Relaxed structures from a DFT study of the aqueous cleavage of the Zr-O bond of Zr(OH)3-OZr(OH)3 (a cluster model of ZrO2) by two HF; 3 further explicit waters, its parts already together

They can include metastable forms and fragments. Learned potentials proposed many of the starting structures.

The reactants' complex (2 F, 14 H, 10 O and 2 Zr atoms, singlet), relaxed in B3LYP-D4 in a continuum of water:
28
pbc="F F F"
O -1.416 0.676 2.969
Zr -0.369 -0.047 1.478
O 1.092 -0.964 2.94
O 1.039 -1.272 0.185
O -1.016 0.866 -0.136
Zr -0.252 1.265 -1.944
O -0.912 2.417 -3.435
O 1.158 -0.149 -2.309
O 1.087 2.527 -1.017
F -2.2 -2.25 -1.106
F 2.962 -1.887 1.686
O -1.827 -0.257 -2.584
O 1.209 1.582 1.409
O -1.634 -1.798 1.183
H 1.963 -1.362 2.525
H -2.412 -1.931 1.745
H 1.064 -0.78 -3.039
H -1.982 -1.082 -2.007
H 1.21 -0.961 -0.741
H 1.312 -0.513 3.77
H -1.911 -0.524 -3.512
H 1.291 2.02 0.496
H 1.903 -1.56 0.625
H -1.599 0.663 3.917
H -1.741 2.901 -3.553
H 2.104 1.401 1.736
H -1.904 -2.026 0.167
H 1.781 3.045 -1.448

The products' complex (2 F, 14 H, 10 O and 2 Zr atoms, singlet), relaxed in B3LYP-D4 in a continuum of water:
28
pbc="F F F"
O -0.769 -2.78 2.201
Zr -1.429 -1.166 1.216
O -1.822 0.36 -0.399
O -2.014 -0.042 2.775
O 0.469 0.013 1.395
Zr 1.76 0.885 -1.834
O 0.743 -0.78 -2.519
O 2.482 -0.271 -0.328
O -0.084 1.77 -1.679
F 2.428 2.515 -0.79
F 2.862 1.222 -3.435
O 0.785 2.681 1.414
O -0.296 -2.095 -0.527
O -3.244 -1.838 0.692
H -0.325 -3.575 1.876
H -0.123 2.688 -1.373
H 0.091 -1.584 -1.315
H 0.109 -0.725 -3.249
H 2.688 -1.202 -0.507
H -2.551 0.194 -1.015
H 1.244 -0.21 0.807
H 1.431 2.74 0.678
H -1.446 0.514 3.326
H 0.502 1.004 1.491
H 1.252 3.024 2.191
H 0.319 -2.818 -0.334
H -3.931 -1.443 0.139
H -1.132 0.919 -0.896

An intermediate (2 F, 14 H, 10 O and 2 Zr atoms, singlet), relaxed in B3LYP-D4 in a continuum of water:
28
pbc="F F F"
O 0.579 3.111 0.96
Zr 0.499 1.157 1.411
O 0.191 -1.109 1.702
O -1.78 1.079 1.576
O -0.092 0.715 -0.635
Zr 0.416 -0.82 -2.08
O -1.591 -1.083 -2.264
O 2.582 -0.237 -1.508
O 0.767 -2.181 -0.562
F 0.738 0.624 -3.456
F 0.962 -2.164 -3.463
O -3.031 -0.594 -0.033
O 2.418 0.593 0.97
O 0.501 1.353 3.382
H 0.604 3.505 0.078
H 0.395 -1.608 0.837
H 2.608 0.084 -0.548
H -2.006 -1.683 -2.9
H 2.982 0.467 -2.041
H -0.697 -1.385 1.978
H -3.909 -0.29 -0.308
H -2.532 -0.769 -0.878
H -2.163 0.975 2.461
H -0.786 1.312 -0.956
H -2.278 0.455 0.962
H 2.937 0.033 1.565
H 0.076 1.108 4.213
H 1.61 -2.647 -0.466

An intermediate (2 F, 14 H, 10 O and 2 Zr atoms, singlet), relaxed in B3LYP-D4 in a continuum of water:
28
pbc="F F F"
O -1.136 0.476 3.278
Zr 0.158 -0.311 2.007
O 1.443 -1.065 3.302
O 1.6 -1.117 0.439
O -0.885 0.425 0.279
Zr -0.332 1.148 -1.717
O -0.215 1.731 -3.636
O 1.116 -0.345 -1.94
O 1.003 2.362 -0.73
F -1.751 -2.521 -0.67
F -2.004 2.274 -1.485
O -1.787 -0.555 -2.234
O 1.314 1.568 1.696
O -0.949 -2.134 1.567
H -1.836 0.5 0.455
H -1.303 -2.318 0.574
H 0.949 -1.116 -2.501
H -1.773 -1.363 -1.612
H 1.458 -0.84 -0.539
H 2.291 -1.517 3.396
H -1.754 -0.898 -3.141
H 1.265 1.941 0.742
H 2.546 -1.022 0.629
H -1.924 1.033 3.246
H -0.823 2.263 -4.167
H 2.244 1.587 1.972
H -0.666 -2.975 1.955
H 1.755 2.791 -1.163

An intermediate (2 F, 14 H, 10 O and 2 Zr atoms, singlet), relaxed in B3LYP-D4 in a continuum of water:
28
pbc="F F F"
O -2.065 0.094 -0.696
Zr -0.702 -1.551 -1.363
O -1.124 -2.09 0.785
O -2.24 -2.444 -2.264
O 0.971 -0.294 -0.068
Zr 0.582 1.422 1.711
O -0.874 2.055 0.357
O 0.31 2.663 3.231
O -0.671 -0.118 2.32
F 2.249 0.514 2.397
F 1.854 2.579 0.563
O 2.219 1.292 -1.755
O 0.009 -0.392 -2.822
O 0.574 -3.083 -1.365
H -2.812 -0.144 -0.125
H -0.665 -2.874 1.125
H 2.235 1.961 -1.033
H -0.658 2.705 -0.327
H -0.372 3.339 3.356
H -0.967 -1.329 1.464
H 1.551 -0.964 0.335
H 3.147 1.124 -1.984
H -3.033 -2.002 -2.602
H -1.614 0.925 -0.27
H 1.544 0.18 -0.746
H 0.708 0.278 -2.737
H 0.897 -3.699 -0.694
H -1.053 -0.15 3.208

An intermediate (2 F, 14 H, 10 O and 2 Zr atoms, singlet), relaxed in B3LYP-D4 in a continuum of water:
28
pbc="F F F"
O -0.268 1.818 -0.183
Zr 0.966 0.371 -1.079
O -0.349 0.171 -2.653
O 1.974 2.388 -1.795
O 0.233 -1.212 -0.168
Zr -1.504 -1.874 0.549
O -0.865 -2.078 2.467
O -2.214 -1.36 -1.596
O -1.988 0.312 0.972
F -3.51 -2.002 0.851
F -1.364 -3.785 -0.018
O 1.014 -0.196 3.026
O 2.663 -0.359 -1.911
O 2.231 0.71 0.846
H 0.338 -0.904 2.847
H -1.587 -0.742 -2.09
H -3.116 -1.044 -1.753
H 1.636 -0.59 3.657
H 2.614 2.401 -2.524
H -0.62 0.886 -3.246
H -2.892 0.622 0.817
H 1.784 0.378 1.681
H 1.459 3.208 -1.861
H 0.086 2.521 0.381
H -1.434 -2.271 3.226
H 3.543 0.023 -2.022
H 2.518 1.618 1.032
H -1.349 0.99 0.546
